Relaxed surfaces of YKHf2N4 (R-3m)

Miller indices refer to the conventional cell with roughly a = 3.3 Å, c = 35.2 Å. A slab's termination, or an adsorbate's site, needn't be the most stable one. Unless it was free, the lattice is the bulk crystal's, which may come from another functional.

A (0001) slab (4 Hf, 2 K, 8 N and 2 Y atoms), relaxed in r2SCAN:
16
Lattice="3.3095 0 0 0 5.7322 0 0 0 27.4221" pbc="T T F"
K 0 5.673 8.032
N 1.655 0.931 9.919
N 0 3.853 9.967
Hf 0 1.937 10.82
Hf 1.655 4.766 10.903
N 1.655 2.867 12.275
N 0 5.731 12.304
Y 1.655 0.955 13.711
Y 0 3.821 13.711
N 0 1.912 15.118
N 1.655 4.776 15.147
Hf 1.655 2.877 16.519
Hf 0 5.706 16.602
N 1.655 0.98 17.503
N 0 3.789 17.455
K 0 1.97 19.39

A (0001) slab (2 Hf, 1 K, 4 N and 1 Y atoms), relaxed in r2SCAN with the first 3 atoms held:
8
Lattice="3.3095 0 0 -1.6547 2.8661 0 0 0 25.2741" pbc="T T F"
Hf 0 1.911 10.867
N 0 0 12.286
Y 1.655 0.955 13.711
K 0 0 7.915
N 1.655 0.955 9.845
N 0 1.911 15.017
Hf 0 0 16.558
N 1.655 0.955 17.293
